Relaxed point defects in Sr7LaFeNb15O48 (P1)

Each is one defect in a periodic cell, named by the atoms that it adds and removes. Nearby atoms may have rearranged, and its site needn't be the most stable one. Unless it was free, the lattice is the bulk crystal's, which may come from another functional.

One O vacancy (FeLaNb15O47Sr7, net moment 4 μB), relaxed in r2SCAN:
71
Lattice="-2.9726 -9.029 -0.0016 -9.5142 -0.0259 0.0059 -18.977 -0.0461 -11.0085" pbc="T T T"
O -27.359 -7.735 -10.754
O -24.609 -5.62 -10.816
Sr -22.122 -5.582 -10.654
O -21.228 -3.184 -10.688
O -27.907 -1.24 -10.719
La -25.385 -1.094 -10.595
O -27.309 -5.047 -9.67
O -20.929 -0.414 -9.661
Nb -18.749 -6.547 -9.481
Nb -21.954 -1.874 -9.482
Nb -21.864 -8.861 -9.428
O -20.131 -8.21 -9.415
Fe -25.412 -4.493 -9.448
O -22.729 -7.215 -8.716
O -20.318 -5.496 -8.698
O -16.525 -2.669 -8.72
O -23.599 -1.06 -8.708
O -17.977 -7.224 -7.882
O -21.351 -2.718 -7.921
O -18.819 -0.887 -7.87
O -15.467 -5.401 -7.83
O -15.476 -8.166 -7.21
Nb -23.782 -6.719 -7.171
O -18.782 -3.595 -7.184
Nb -17.447 -2.258 -7.153
Nb -17.403 -9.008 -7.086
Nb -20.678 -4.525 -7.123
O -22.443 -5.068 -6.956
O -16.203 -0.543 -6.976
Sr -17.35 -5.515 -5.991
Sr -11.086 -0.983 -5.95
O -13.139 -7.633 -5.795
O -19.923 -5.71 -5.813
O -16.388 -3.155 -5.829
O -13.681 -1.196 -5.81
O -17.67 -7.937 -5.288
O -15.001 -5.984 -5.269
O -11.44 -3.395 -5.261
O -18.228 -1.485 -5.255
Sr -20.275 -8.129 -5.13
Sr -14.022 -3.605 -5.112
O -15.146 -8.588 -4.102
O -8.918 -4.055 -4.113
Nb -13.887 -6.873 -3.99
Nb -10.689 -4.599 -3.987
Nb -13.945 -0.103 -3.966
O -12.598 -5.508 -3.929
Nb -7.624 -2.371 -3.95
O -15.865 -1.018 -3.922
O -12.551 -8.239 -3.188
O -10.1 -6.422 -3.2
O -15.839 -3.742 -3.224
O -13.349 -1.892 -3.18
O -7.813 -8.196 -2.379
O -14.813 -6.409 -2.398
O -11.095 -3.68 -2.351
O -8.585 -1.895 -2.371
Nb -9.333 -7.053 -1.612
O -7.884 -5.553 -1.612
Nb -12.595 -2.571 -1.608
O -11.133 -1.024 -1.572
Nb -9.426 -0.223 -1.62
Nb -6.186 -4.698 -1.543
O -4.172 -4.022 -1.472
O -10.373 -8.641 -1.405
Sr -5.991 -7.972 -0.536
Sr -9.301 -3.579 -0.472
O -6.752 -3.256 -0.455
O -3.37 -7.898 -0.309
O -10.281 -6.012 -0.321
O -4.046 -1.438 -0.262
